Relaxed structures: I4/mcm Nb5Si3(110) on Fm-3m DyH2(110)

2 cells of Nb5Si3(110) on 4 of DyH2(110), with [001] along [001]; the film is strained by +3.0% and +2.3% in the plane and −1.3% along its normal. The learned potential PET-MAD placed the film on the substrate, for up to three pairs of terminations. DFT then relaxed up to 6 Å on each side of the interface, with the rest of the substrate held and the rest of the film rigid, and the same atoms of each slab alone.

The interface (28 Dy, 56 H, 40 Nb and 24 Si atoms), relaxed in r2SCAN+rVV10:
148
Lattice="0 5.1682 0 -14.618 0 0 0 0 40.32" pbc="T T F"
H -12.783 1.234 7.273
H -9.129 1.234 7.273
H -5.474 1.234 7.273
H -1.82 1.234 7.273
H -12.78 3.935 7.273
H -9.125 3.935 7.273
H -5.471 3.935 7.273
H -1.816 3.935 7.273
Dy -14.608 5.166 7.587
Dy -10.953 5.166 7.587
Dy -7.299 5.166 7.587
Dy -3.644 5.166 7.587
H -14.614 1.304 9.249
H -10.959 1.304 9.249
H -7.305 1.304 9.249
H -3.65 1.304 9.249
Dy -12.787 2.584 9.197
Dy -9.132 2.584 9.197
Dy -5.477 2.584 9.197
Dy -1.823 2.584 9.197
H -14.616 3.865 9.252
H -10.962 3.865 9.252
H -7.307 3.865 9.252
H -3.653 3.865 9.252
H -12.791 1.314 11.085
H -9.137 1.314 11.085
H -5.482 1.314 11.085
H -1.828 1.314 11.085
H -12.791 3.856 11.082
H -9.136 3.856 11.082
H -5.482 3.856 11.082
H -1.827 3.856 11.082
Dy -10.962 5.168 11.097
Dy -7.308 5.168 11.097
Dy -3.653 5.168 11.097
Dy 0.001 5.168 11.097
H -10.963 1.292 12.922
H -7.309 1.292 12.922
H -3.655 1.292 12.922
H 0 1.292 12.922
Dy -12.791 2.584 12.922
Dy -9.136 2.584 12.922
Dy -5.482 2.584 12.922
Dy -1.827 2.584 12.922
H -10.963 3.876 12.922
H -7.309 3.876 12.922
H -3.655 3.876 12.922
H 0 3.876 12.922
Dy -14.595 0 14.71
Dy -10.987 0 14.71
H -12.791 1.318 14.726
H -9.129 1.27 14.721
H -1.835 1.27 14.721
H -12.791 3.851 14.725
H -9.129 3.899 14.721
H -1.835 3.899 14.721
Dy -7.287 0 14.789
Dy -3.678 0 14.789
H -5.482 1.326 14.847
H -5.482 3.843 14.847
H -14.616 1.372 16.479
H -10.967 1.372 16.48
Dy -12.791 2.585 16.544
Dy -9.117 2.585 16.527
Dy -1.848 2.585 16.527
H -14.616 3.797 16.48
H -10.967 3.798 16.48
H -7.288 1.283 16.696
H -3.677 1.284 16.696
Dy -5.482 2.585 16.725
H -7.287 3.886 16.697
H -3.677 3.886 16.696
Dy -14.611 0.001 18.142
Dy -10.971 0.001 18.143
H -9.24 1.249 18.198
H -1.725 1.249 18.198
H -9.24 3.922 18.198
H -1.725 3.921 18.198
Dy -7.539 0.001 18.548
Dy -3.426 0.001 18.546
H -12.791 1.316 18.589
H -12.791 3.854 18.591
H -5.482 1.197 18.668
H -5.482 3.976 18.669
Nb -12.789 1.284 20.668
Nb -5.48 1.286 20.711
Si -7.831 2.589 20.683
Si -3.129 2.588 20.684
Nb -12.79 3.895 20.67
Nb -5.48 3.891 20.712
Si -10.397 0.005 20.845
Si -0.563 0.006 20.845
Nb -8.017 0.006 21.976
Nb -2.943 0.004 21.976
Nb -10.218 2.588 21.956
Nb -0.743 2.59 21.958
Si -5.48 0.005 23.002
Si -12.789 2.589 22.965
Nb -14.255 0.006 23.219
Nb -11.323 0.005 23.218
Nb -6.956 2.59 23.179
Nb -4.004 2.589 23.18
Si -9.132 1.301 24.078
Si -1.828 1.301 24.076
Si -9.132 3.877 24.076
Si -1.828 3.877 24.078
Nb -7.02 0.006 25.117
Nb -3.939 0.005 25.118
Nb -14.334 2.59 25.107
Nb -11.243 2.589 25.107
Si -12.789 0.005 25.343
Si -5.48 2.59 25.322
Nb -10.194 0.002 26.194
Nb -0.767 0.009 26.194
Nb -8.076 2.593 26.194
Nb -2.885 2.586 26.194
Si -7.865 0.002 27.618
Si -3.094 0.006 27.619
Nb -12.788 1.306 27.618
Nb -5.48 1.289 27.618
Si -10.403 2.59 27.619
Si -0.556 2.586 27.618
Nb -12.789 3.873 27.618
Nb -5.479 3.89 27.618
Nb -10.221 0.001 28.998
Nb -0.737 0.004 28.999
Nb -8.046 2.588 28.999
Nb -2.912 2.585 28.998
Si -12.788 0.004 29.895
Si -5.479 2.588 29.895
Nb -6.965 0.004 30.172
Nb -3.992 0.001 30.169
Nb -14.274 2.589 30.172
Nb -11.301 2.585 30.169
Si -9.133 1.296 31.009
Si -1.825 1.295 31.013
Si -9.134 3.879 31.013
Si -1.824 3.88 31.009
Nb -14.355 0.005 32.023
Nb -11.22 0.004 32.025
Nb -7.046 2.589 32.023
Nb -3.911 2.588 32.025
Si -5.479 0.006 32.49
Si -12.787 2.59 32.49
Nb -8.25 0.004 33.026
Nb -10.023 2.579 33.027
Nb -0.941 2.588 33.026
Nb -2.714 5.163 33.027

The strained slab of I4/mcm Nb5Si3(110) alone (40 Nb and 24 Si atoms), relaxed in r2SCAN+rVV10:
64
Lattice="0 5.1682 0 -14.618 0 0 0 0 25.6" pbc="T T F"
Si -10.482 0.008 6.66
Si -0.478 0.008 6.66
Nb -12.789 1.314 6.68
Nb -5.48 1.286 6.678
Si -7.787 2.592 6.66
Si -3.172 2.592 6.66
Nb -12.789 3.87 6.679
Nb -5.48 3.897 6.681
Nb -8.053 0.009 7.844
Nb -2.907 0.007 7.845
Nb -10.215 2.591 7.844
Nb -0.744 2.592 7.844
Si -5.48 0.009 8.925
Si -12.789 2.593 8.925
Nb -14.231 0.008 9.133
Nb -11.346 0.008 9.133
Nb -6.922 2.592 9.133
Nb -4.036 2.592 9.133
Si -9.134 1.3 9.976
Si -1.825 1.3 9.974
Si -9.134 3.884 9.974
Si -1.825 3.884 9.976
Nb -7.034 0.008 11.022
Nb -3.925 0.007 11.022
Nb -14.343 2.592 11.023
Nb -11.234 2.592 11.023
Si -12.789 0.008 11.265
Si -5.48 2.592 11.265
Nb -10.193 0.004 12.105
Nb -0.766 0.011 12.106
Nb -8.075 2.595 12.106
Nb -2.884 2.588 12.105
Si -7.865 0.005 13.53
Si -3.094 0.008 13.53
Nb -12.787 1.309 13.529
Nb -5.479 1.291 13.529
Si -10.403 2.592 13.53
Si -0.556 2.589 13.53
Nb -12.788 3.876 13.529
Nb -5.478 3.893 13.529
Nb -10.22 0.004 14.909
Nb -0.736 0.006 14.91
Nb -8.045 2.591 14.91
Nb -2.911 2.588 14.909
Si -12.787 0.006 15.807
Si -5.478 2.59 15.807
Nb -6.964 0.007 16.083
Nb -3.991 0.004 16.08
Nb -14.273 2.591 16.083
Nb -11.3 2.588 16.08
Si -9.133 1.298 16.921
Si -1.825 1.298 16.924
Si -9.134 3.882 16.924
Si -1.823 3.882 16.921
Nb -14.355 0.008 17.935
Nb -11.22 0.007 17.937
Nb -7.046 2.592 17.935
Nb -3.911 2.591 17.937
Si -5.478 0.008 18.402
Si -12.787 2.592 18.402
Nb -8.249 0.007 18.938
Nb -10.023 2.581 18.939
Nb -0.941 2.591 18.938
Nb -2.714 5.165 18.939

The interface (28 Dy, 56 H, 40 Nb and 24 Si atoms), relaxed in r2SCAN+rVV10:
148
Lattice="0 5.1682 0 -14.618 0 0 0 0 38.4" pbc="T T F"
H -12.783 1.234 6.518
H -9.129 1.234 6.518
H -5.474 1.234 6.518
H -1.82 1.234 6.518
H -12.78 3.935 6.518
H -9.125 3.935 6.518
H -5.471 3.935 6.518
H -1.816 3.935 6.518
Dy -14.608 5.166 6.831
Dy -10.953 5.166 6.831
Dy -7.299 5.166 6.831
Dy -3.644 5.166 6.831
Dy -12.787 2.584 8.442
Dy -9.132 2.584 8.442
Dy -5.477 2.584 8.442
Dy -1.823 2.584 8.442
H -14.614 1.304 8.494
H -10.959 1.304 8.494
H -7.305 1.304 8.494
H -3.65 1.304 8.494
H -14.616 3.865 8.497
H -10.962 3.865 8.497
H -7.307 3.865 8.497
H -3.653 3.865 8.497
H -12.791 1.314 10.329
H -9.137 1.314 10.329
H -5.482 1.314 10.329
H -1.828 1.314 10.329
H -12.791 3.856 10.326
H -9.136 3.856 10.326
H -5.482 3.856 10.326
H -1.827 3.856 10.326
Dy -10.962 5.168 10.342
Dy -7.308 5.168 10.342
Dy -3.653 5.168 10.342
Dy 0.001 5.168 10.342
H -10.963 1.292 12.167
H -7.309 1.292 12.167
H -3.655 1.292 12.167
H 0 1.292 12.167
Dy -12.791 2.584 12.167
Dy -9.136 2.584 12.167
Dy -5.482 2.584 12.167
Dy -1.827 2.584 12.167
H -10.963 3.876 12.167
H -7.309 3.876 12.167
H -3.655 3.876 12.167
H 0 3.876 12.167
Dy -14.591 0 13.963
H -12.781 1.31 13.997
H -9.146 1.309 13.998
H -5.486 1.258 13.985
H -1.825 1.258 13.987
H -12.777 3.861 14.015
H -9.151 3.861 14.017
H -5.493 3.869 14.004
H -1.818 3.872 14.005
Dy -3.657 5.149 13.963
Dy -7.335 5.167 13.966
Dy -10.964 0.013 14.053
H -14.613 3.852 15.739
H -7.314 3.85 15.741
H -14.607 1.263 15.787
H -7.325 1.261 15.79
Dy -12.81 2.616 15.806
Dy -9.12 2.615 15.808
Dy -5.517 2.555 15.807
Dy -1.795 2.559 15.808
H -3.659 3.78 15.797
H -3.654 1.222 15.873
H -10.965 1.35 15.934
H -10.965 3.881 15.921
H -1.829 4.166 17.12
H -5.483 4.125 17.171
H -5.457 1.235 17.617
H -1.857 1.238 17.617
H -12.777 3.926 17.624
H -9.158 3.929 17.623
Dy -7.278 5.098 17.556
Dy -0.032 5.104 17.553
Dy -10.968 0.057 17.734
Dy -3.658 5.033 17.673
H -12.68 1.486 18.448
H -9.261 1.489 18.449
Nb -13.379 3.189 19.341
Nb -8.566 3.191 19.343
Nb -6.047 1.68 19.431
Nb -1.275 1.672 19.432
Si -10.973 3.686 20.226
Si -3.662 1.13 20.287
Nb -12.453 0.996 20.476
Nb -9.492 0.997 20.476
Nb -2.218 3.854 20.546
Nb -5.11 3.861 20.551
Si -7.308 5.031 21.29
Si -0.02 5.029 21.289
Si -7.324 2.458 21.517
Si -0.002 2.457 21.517
Nb -5.183 1.202 22.443
Nb -2.143 1.199 22.444
Nb -12.486 3.68 22.413
Nb -9.458 3.681 22.413
Si -10.973 1.129 22.649
Si -3.662 3.729 22.684
Nb -13.576 1.087 23.509
Nb -8.369 1.088 23.508
Nb -6.279 3.799 23.513
Nb -1.047 3.797 23.514
Si -6.049 1.144 24.951
Si -1.278 1.147 24.951
Nb -10.971 2.448 24.95
Nb -3.663 2.431 24.95
Si -13.358 3.728 24.951
Si -8.587 3.732 24.951
Nb -10.972 5.015 24.95
Nb -3.662 5.032 24.95
Nb -8.378 1.143 26.376
Nb -13.568 1.15 26.376
Nb -6.259 3.734 26.376
Nb -1.069 3.727 26.376
Si -10.972 1.146 27.258
Si -3.663 3.73 27.258
Nb -5.196 1.149 27.459
Nb -2.13 1.143 27.461
Nb -12.505 3.733 27.459
Nb -9.439 3.727 27.461
Si -7.318 2.439 28.486
Si -0.009 2.438 28.487
Si -7.318 5.022 28.487
Si -0.009 5.023 28.486
Nb -12.447 1.147 29.362
Nb -9.496 1.144 29.364
Nb -5.138 3.731 29.362
Nb -2.187 3.728 29.364
Si -3.664 1.145 29.584
Si -10.973 3.729 29.584
Nb -6.242 1.146 30.609
Nb -1.089 1.145 30.605
Nb -13.552 3.73 30.609
Nb -8.398 3.729 30.605
Si -13.306 1.148 31.836
Si -8.643 1.144 31.837
Nb -10.973 2.426 31.796
Nb -3.667 2.447 31.796
Si -5.997 3.732 31.836
Si -1.334 3.728 31.837
Nb -10.976 5.031 31.796
Nb -3.664 5.01 31.796

The strained slab of I4/mcm Nb5Si3(110) alone (40 Nb and 24 Si atoms), relaxed in r2SCAN+rVV10:
64
Lattice="0 5.1682 0 -14.618 0 0 0 0 25.6" pbc="T T F"
Nb -6.404 1.088 6.641
Nb -0.923 1.087 6.641
Nb -13.713 3.672 6.641
Nb -8.232 3.671 6.641
Si -3.664 1.088 7.167
Si -10.973 3.672 7.167
Nb -12.524 1.088 7.635
Nb -9.421 1.089 7.635
Nb -5.215 3.672 7.635
Nb -2.112 3.673 7.635
Si -7.318 2.38 8.641
Si -0.009 2.38 8.64
Si -7.318 4.964 8.64
Si -0.009 4.964 8.641
Nb -5.142 1.088 9.487
Nb -2.185 1.088 9.487
Nb -12.451 3.672 9.487
Nb -9.494 3.672 9.487
Si -10.973 1.088 9.743
Si -3.664 3.672 9.743
Nb -13.564 1.088 10.659
Nb -8.381 1.088 10.659
Nb -6.255 3.672 10.659
Nb -1.072 3.672 10.659
Si -6.049 1.085 12.061
Si -1.279 1.089 12.061
Nb -10.972 2.389 12.061
Nb -3.664 2.372 12.061
Si -13.358 3.669 12.061
Si -8.588 3.673 12.061
Nb -10.973 4.956 12.061
Nb -3.663 4.974 12.061
Nb -13.569 1.091 13.486
Nb -8.379 1.084 13.486
Nb -6.26 3.676 13.486
Nb -1.069 3.668 13.486
Si -10.972 1.087 14.368
Si -3.663 3.672 14.368
Nb -5.197 1.09 14.57
Nb -2.131 1.084 14.571
Nb -12.506 3.674 14.57
Nb -9.44 3.668 14.571
Si -7.318 2.38 15.596
Si -0.009 2.379 15.597
Si -7.318 4.964 15.597
Si -0.009 4.964 15.596
Nb -12.447 1.088 16.473
Nb -9.497 1.085 16.474
Nb -5.138 3.672 16.473
Nb -2.188 3.669 16.474
Si -3.665 1.086 16.694
Si -10.974 3.67 16.694
Nb -6.243 1.087 17.719
Nb -1.089 1.086 17.716
Nb -13.552 3.672 17.719
Nb -8.398 3.67 17.716
Si -13.307 1.089 18.946
Si -8.643 1.085 18.948
Nb -10.974 2.368 18.906
Nb -3.667 2.389 18.906
Si -5.998 3.673 18.946
Si -1.334 3.669 18.948
Nb -10.976 4.973 18.906
Nb -3.665 4.952 18.906

The interface (28 Dy, 56 H, 40 Nb and 24 Si atoms), relaxed in r2SCAN+rVV10:
148
Lattice="0 5.1682 0 -14.618 0 0 0 0 40.32" pbc="T T F"
H -12.783 1.234 7.263
H -9.129 1.234 7.263
H -5.474 1.234 7.263
H -1.82 1.234 7.263
H -12.78 3.935 7.263
H -9.125 3.935 7.263
H -5.471 3.935 7.263
H -1.816 3.935 7.263
Dy -14.608 5.166 7.577
Dy -10.953 5.166 7.577
Dy -7.299 5.166 7.577
Dy -3.644 5.166 7.577
H -14.614 1.304 9.24
H -10.959 1.304 9.24
H -7.305 1.304 9.24
H -3.65 1.304 9.24
Dy -12.787 2.584 9.187
Dy -9.132 2.584 9.187
Dy -5.477 2.584 9.187
Dy -1.823 2.584 9.187
H -14.616 3.865 9.242
H -10.962 3.865 9.242
H -7.307 3.865 9.242
H -3.653 3.865 9.242
H -12.791 1.314 11.075
H -9.137 1.314 11.075
H -5.482 1.314 11.075
H -1.828 1.314 11.075
H -12.791 3.856 11.072
H -9.136 3.856 11.072
H -5.482 3.856 11.072
H -1.827 3.856 11.072
Dy -10.962 5.168 11.087
Dy -7.308 5.168 11.087
Dy -3.653 5.168 11.087
Dy 0.001 5.168 11.087
H -10.963 1.292 12.912
H -7.309 1.292 12.912
H -3.655 1.292 12.912
H 0 1.292 12.912
Dy -12.791 2.584 12.912
Dy -9.136 2.584 12.912
Dy -5.482 2.584 12.912
Dy -1.827 2.584 12.912
H -10.963 3.876 12.912
H -7.309 3.876 12.912
H -3.655 3.876 12.912
H 0 3.876 12.912
Dy -7.319 0.005 14.7
H -5.485 1.252 14.652
H -5.479 3.917 14.652
Dy -3.646 5.163 14.7
Dy -10.964 0.009 14.757
H -12.791 1.286 14.767
H -9.154 1.347 14.792
H -1.808 1.316 14.756
H -1.81 3.821 14.793
H -12.79 3.883 14.767
H -9.156 3.851 14.756
Dy 0.001 5.159 14.756
Dy -5.481 2.584 16.415
H -7.355 1.376 16.504
H -3.673 1.387 16.497
H -7.289 3.78 16.495
H -3.608 3.793 16.505
Dy -1.785 2.479 16.636
Dy -12.79 2.584 16.632
Dy -9.178 2.689 16.637
H -14.546 1.294 16.656
H -10.961 1.315 16.694
H -11.034 3.876 16.658
H -0.002 3.853 16.693
H -1.818 0.244 16.968
H -9.143 4.928 16.959
H -5.486 1.291 18.1
H -5.478 3.877 18.1
Dy -7.18 0.003 18.165
Dy -3.783 5.166 18.168
H -12.796 1.207 18.256
H -12.787 3.962 18.256
Dy -11.067 0.002 18.536
H -8.985 1.306 18.53
H -1.979 3.859 18.53
Dy -14.515 5.166 18.533
Si -1.959 1.345 20.072
Si -8.999 3.82 20.07
Si -8.991 1.298 20.207
Si -1.966 3.867 20.208
Nb -14.344 2.596 21.099
Nb -11.231 2.571 21.1
Si -12.788 5.167 21.201
Nb -6.931 0.004 21.267
Si -5.478 2.583 21.281
Nb -4.027 5.162 21.269
Nb -0.774 0.028 22.148
Nb -10.183 5.138 22.147
Nb -8.062 2.601 22.233
Nb -2.895 2.565 22.233
Nb -12.79 1.297 23.577
Nb -5.479 1.28 23.649
Si -10.403 2.583 23.605
Si -0.553 2.584 23.606
Nb -12.785 3.868 23.577
Nb -5.477 3.886 23.649
Si -3.066 0.009 23.66
Si -7.89 5.157 23.66
Nb -10.21 0.002 25.026
Nb -8.076 2.582 25.044
Nb -2.881 2.585 25.044
Nb -0.746 5.166 25.027
Si -5.478 2.583 25.925
Si -12.787 5.167 25.925
Nb -6.99 0 26.133
Nb -14.299 2.584 26.133
Nb -11.275 2.58 26.132
Nb -3.966 5.164 26.132
Si -9.132 1.294 27.116
Si -1.824 1.295 27.118
Si -9.133 3.879 27.118
Si -1.823 3.878 27.116
Nb -6.991 2.583 28.102
Nb -3.967 2.58 28.104
Nb -14.3 5.168 28.102
Nb -11.276 5.164 28.104
Si -12.787 2.581 28.306
Si -5.479 5.165 28.306
Nb -8.074 0.001 29.207
Nb -10.194 2.582 29.207
Nb -0.765 2.585 29.207
Nb -2.885 5.166 29.207
Nb -12.788 1.282 30.612
Nb -5.48 1.296 30.608
Si -7.86 2.583 30.615
Si -3.1 2.577 30.616
Nb -12.789 3.88 30.608
Nb -5.479 3.866 30.612
Si -10.409 5.162 30.616
Si -0.551 5.168 30.615
Nb -8.011 0.001 31.942
Nb -2.941 0.001 31.944
Nb -10.25 2.585 31.944
Nb -0.702 2.585 31.942
Si -5.474 0.001 32.989
Si -12.783 2.585 32.989
Nb -6.827 2.581 32.965
Nb -4.133 2.581 32.962
Nb -14.136 5.165 32.965
Nb -11.442 5.165 32.962

The strained slab of I4/mcm Nb5Si3(110) alone (40 Nb and 24 Si atoms), relaxed in r2SCAN+rVV10:
64
Lattice="0 5.1682 0 -14.618 0 0 0 0 25.92" pbc="T T F"
Si -9.129 1.292 6.548
Si -1.82 1.292 6.548
Si -9.129 3.876 6.548
Si -1.82 3.876 6.548
Nb -7.01 0 7.541
Nb -3.939 0 7.541
Nb -14.319 2.584 7.541
Nb -11.248 2.584 7.541
Si -5.474 2.584 7.612
Si -12.783 5.168 7.612
Nb -10.215 0 8.575
Nb -0.734 0 8.575
Nb -8.043 2.584 8.576
Nb -2.906 2.584 8.575
Si -7.872 0 9.985
Si -3.076 0 9.985
Nb -12.784 1.305 9.98
Nb -5.474 1.278 9.98
Si -10.385 2.584 9.985
Si -0.563 2.584 9.985
Nb -12.783 3.862 9.98
Nb -5.474 3.889 9.98
Nb -0.754 0.001 11.414
Nb -8.063 2.585 11.414
Nb -2.885 2.583 11.414
Nb -10.194 5.168 11.414
Si -5.474 2.583 12.289
Si -12.783 5.167 12.289
Nb -6.986 0 12.497
Nb -14.295 2.584 12.497
Nb -11.272 2.58 12.496
Nb -3.963 5.165 12.496
Si -9.129 1.295 13.48
Si -1.82 1.296 13.482
Si -9.129 3.88 13.482
Si -1.82 3.879 13.48
Nb -14.296 0 14.466
Nb -6.987 2.584 14.466
Nb -3.963 2.581 14.468
Nb -11.272 5.165 14.468
Si -12.784 2.581 14.67
Si -5.475 5.165 14.67
Nb -8.07 0.002 15.571
Nb -10.191 2.583 15.571
Nb -0.761 2.586 15.571
Nb -2.882 5.167 15.571
Si -0.547 0 16.98
Nb -12.784 1.283 16.977
Nb -5.476 1.297 16.972
Si -7.856 2.584 16.98
Si -3.096 2.578 16.98
Nb -12.785 3.881 16.972
Nb -5.475 3.867 16.977
Si -10.405 5.162 16.98
Nb -8.007 0.002 18.306
Nb -2.938 0.002 18.308
Nb -10.247 2.586 18.308
Nb -0.698 2.586 18.306
Nb -6.823 2.582 19.329
Nb -4.13 2.582 19.326
Nb -14.132 5.166 19.329
Nb -11.439 5.166 19.326
Si -5.47 0.001 19.353
Si -12.779 2.585 19.353
